Relaxed point defects in Th5Si4 (P41212)

Each is one defect in a periodic cell, named by the atoms that it adds and removes. Nearby atoms may have rearranged, and its site needn't be the most stable one. Unless it was free, the lattice is the bulk crystal's, which may come from another functional.

One Th vacancy (Si32Th39), relaxed in r2SCAN:
71
Lattice="7.8663 7.8663 0 0 15.7326 0 15.7326 15.7326 15.0521" pbc="T T T"
Th 1.461 9.327 0
Th 3.958 6.829 0.697
Th 3.878 14.756 0.759
Si 6.294 17.024 0.837
Si 1.623 4.546 0.908
Si 6.208 9.134 0.853
Si 1.612 12.33 0.908
Th 3.9 18.559 1.813
Th 7.853 22.623 1.837
Th 4.009 10.764 1.877
Th 7.764 14.668 1.868
Si 10.186 16.253 2.841
Si 5.477 13.111 2.948
Si 5.53 20.914 2.854
Si 10.193 24.126 2.935
Th 7.881 10.792 2.961
Th 7.844 18.656 2.998
Th 10.35 13.266 3.749
Th 10.336 21.143 3.758
Th 4.959 7.866 4.474
Th 4.964 15.755 4.514
Si 10.499 18.116 4.555
Si 7.343 21.306 4.618
Si 10.495 26 4.563
Si 7.349 13.406 4.655
Th 8.94 15.814 5.636
Th 12.86 19.58 5.636
Th 12.884 27.447 5.607
Th 8.927 23.694 5.656
Si 11.282 14.102 6.619
Si 11.275 21.981 6.627
Si 14.418 17.277 6.716
Si 14.436 25.148 6.725
Th 8.876 11.787 6.761
Th 8.865 19.657 6.759
Th 14.259 14.259 7.526
Th 14.265 22.132 7.526
Si 9.416 14.436 8.327
Th 11.791 16.732 8.293
Si 9.411 22.284 8.336
Th 11.787 24.608 8.291
Si 14.115 19.142 8.425
Si 14.102 27.014 8.433
Th 11.715 12.884 9.445
Th 15.828 16.794 9.397
Th 11.713 20.727 9.416
Th 15.814 24.673 9.416
Si 13.44 15.209 10.434
Si 13.406 23.081 10.397
Si 18.134 18.361 10.489
Th 15.755 20.697 10.539
Si 18.116 26.232 10.498
Th 15.732 28.558 10.578
Th 13.277 18.202 11.295
Th 13.266 26.083 11.303
Si 16.26 18.059 12.118
Si 13.111 21.21 12.105
Th 18.656 23.577 12.054
Th 18.659 31.48 12.091
Si 13.048 13.396 12.198
Si 16.253 25.918 12.211
Th 14.757 15.719 13.215
Th 18.559 19.633 13.239
Th 14.668 23.497 13.184
Th 18.63 27.608 13.175
Si 20.197 25.211 14.144
Si 20.279 33.088 14.144
Si 17.024 22.026 14.215
Si 17 29.807 14.199
Th 22.623 27.477 14.294
Th 22.561 35.423 14.355

One Si vacancy (Si31Th40), relaxed in r2SCAN:
71
Lattice="7.8663 7.8663 0 0 15.7326 0 15.7326 15.7326 15.0521" pbc="T T T"
Th 3.973 14.712 0.718
Th 3.978 6.88 0.768
Si 6.31 9.146 0.815
Si 6.339 17.023 0.799
Si 1.628 12.32 0.892
Si 1.586 4.382 0.971
Th 7.809 14.615 1.826
Th 4.02 10.728 1.876
Th 4.032 18.575 1.889
Th 7.773 22.516 1.869
Si 10.171 16.257 2.837
Si 5.502 13.094 2.934
Si 5.486 20.948 2.94
Si 10.187 24.108 2.851
Th 7.858 18.645 2.994
Th 7.839 10.748 3.056
Th 10.335 13.272 3.751
Th 10.339 21.131 3.754
Th 4.945 7.875 4.493
Th 4.957 15.747 4.501
Si 7.34 13.437 4.641
Si 10.501 18.122 4.562
Si 10.502 25.981 4.564
Si 7.346 21.276 4.659
Th 8.934 15.831 5.637
Th 12.869 19.584 5.629
Th 8.937 23.683 5.641
Th 12.872 27.436 5.64
Si 11.275 14.107 6.616
Si 11.279 21.988 6.617
Si 14.433 17.275 6.708
Si 14.431 25.139 6.738
Th 8.871 11.792 6.757
Th 8.878 19.652 6.78
Th 14.263 22.13 7.515
Th 14.266 29.99 7.517
Si 9.423 14.443 8.32
Th 11.789 16.741 8.285
Si 9.416 22.308 8.329
Th 11.789 24.613 8.305
Si 14.096 19.13 8.413
Si 14.11 27.006 8.437
Th 11.699 12.852 9.411
Th 15.826 16.813 9.407
Th 11.717 20.752 9.416
Th 15.817 24.658 9.418
Si 13.439 15.192 10.367
Si 13.431 23.069 10.405
Th 15.729 20.674 10.5
Si 18.097 26.268 10.455
Th 15.736 28.553 10.548
Si 18.108 18.391 10.554
Th 13.25 18.188 11.288
Th 13.268 26.07 11.324
Th 18.684 23.633 11.957
Si 13.052 13.352 12.099
Si 13.107 21.224 12.118
Th 18.667 31.452 12.062
Si 16.24 18.065 12.207
Si 16.27 25.907 12.195
Th 14.645 15.644 13.171
Th 18.5 19.868 13.236
Th 14.718 23.504 13.183
Th 18.6 27.617 13.157
Si 20.185 25.221 14.146
Si 20.196 33.114 14.138
Si 17.018 29.906 14.231
Th 22.55 27.527 14.33
Th 22.577 35.401 14.306
Th 17.216 25.066 15.047
Th 17.2 32.931 15.043
